Relaxed crystal structures

Ba2DySbO6 (Fm-3m), relaxed in PBE:
{"group": "Fm-3m", "cell": {"a": 8.509}, "sites": [["Ba", "8c", 0.25, 0.25, 0.25], ["Dy", "4a", 0, 0, 0], ["Sb", "4b", 0.5, 0.5, 0.5], ["O", "24e", 0.263, 0, 0]]}

Ba2AlSbO6 (Fm-3m), relaxed in PBE:
{"group": "Fm-3m", "cell": {"a": 8.046}, "sites": [["Ba", "8c", 0.25, 0.25, 0.25], ["Al", "4a", 0, 0, 0], ["Sb", "4b", 0.5, 0.5, 0.5], ["O", "24e", 0.247, 0, 0]]}

Sr2CrSbO6 (Fm-3m), relaxed in PBE:
{"group": "Fm-3m", "cell": {"a": 7.961}, "sites": [["Sr", "8c", 0.25, 0.25, 0.25], ["Cr", "4a", 0, 0, 0], ["Sb", "4b", 0.5, 0.5, 0.5], ["O", "24e", 0.2503, 0, 0]]}

Cr6CSb2N (Fm-3m), relaxed in PBE:
{"group": "Fm-3m", "cell": {"a": 7.929}, "sites": [["Sb", "8c", 0.25, 0.25, 0.25], ["N", "4a", 0, 0, 0], ["C", "4b", 0.5, 0.5, 0.5], ["Cr", "24e", 0.2486, 0, 0]]}

Cr6CSb2N (Fm-3m), no spin, relaxed in PBE:
{"group": "Fm-3m", "cell": {"a": 7.86}, "sites": [["Sb", "8c", 0.25, 0.25, 0.25], ["N", "4a", 0, 0, 0], ["C", "4b", 0.5, 0.5, 0.5], ["Cr", "24e", 0.248, 0, 0]]}

Ti6CSb2N (Fm-3m), relaxed in PBE:
{"group": "Fm-3m", "cell": {"a": 8.459}, "sites": [["Sb", "8c", 0.25, 0.25, 0.25], ["N", "4a", 0, 0, 0], ["C", "4b", 0.5, 0.5, 0.5], ["Ti", "24e", 0.2481, 0, 0]]}

Sr2CoSbO6 (C2/m), relaxed in PBE:
{"group": "C2/m", "cell": {"a": 9.616, "b": 5.737, "c": 5.78, "beta": 126.28}, "sites": [["Sr", "4i", 0.2491, 0, 0.7448], ["Co", "2a", 0, 0, 0], ["Sb", "2d", 0, 0.5, 0.5], ["O", "4i", 0.2399, 0, 0.1812], ["O", "8j", 0.034, 0.255, 0.2924]]}

Sr2CoSbO6 (Fm-3m), no spin, relaxed in PBE:
{"group": "Fm-3m", "cell": {"a": 7.885}, "sites": [["Sr", "8c", 0.25, 0.25, 0.25], ["Co", "4a", 0, 0, 0], ["Sb", "4b", 0.5, 0.5, 0.5], ["O", "24e", 0.2467, 0, 0]]}

K2TaSbO6 (Fm-3m), relaxed in PBE:
{"group": "Fm-3m", "cell": {"a": 8.037}, "sites": [["K", "8c", 0.25, 0.25, 0.25], ["Ta", "4a", 0, 0, 0], ["Sb", "4b", 0.5, 0.5, 0.5], ["O", "24e", 0.2491, 0, 0]]}

Na2TaSbO6 (Fm-3m), relaxed in PBE:
{"group": "Fm-3m", "cell": {"a": 7.926}, "sites": [["Na", "8c", 0.25, 0.25, 0.25], ["Ta", "4a", 0, 0, 0], ["Sb", "4b", 0.5, 0.5, 0.5], ["O", "24e", 0.2498, 0, 0]]}

K2NbSbO6 (Fm-3m), relaxed in PBE:
{"group": "Fm-3m", "cell": {"a": 8.041}, "sites": [["K", "8c", 0.25, 0.25, 0.25], ["Nb", "4a", 0, 0, 0], ["Sb", "4b", 0.5, 0.5, 0.5], ["O", "24e", 0.249, 0, 0]]}

Ca2AlSbO6 (Fm-3m), relaxed in PBE:
{"group": "Fm-3m", "cell": {"a": 7.73}, "sites": [["Ca", "8c", 0.25, 0.25, 0.25], ["Al", "4a", 0, 0, 0], ["Sb", "4b", 0.5, 0.5, 0.5], ["O", "24e", 0.2453, 0, 0]]}
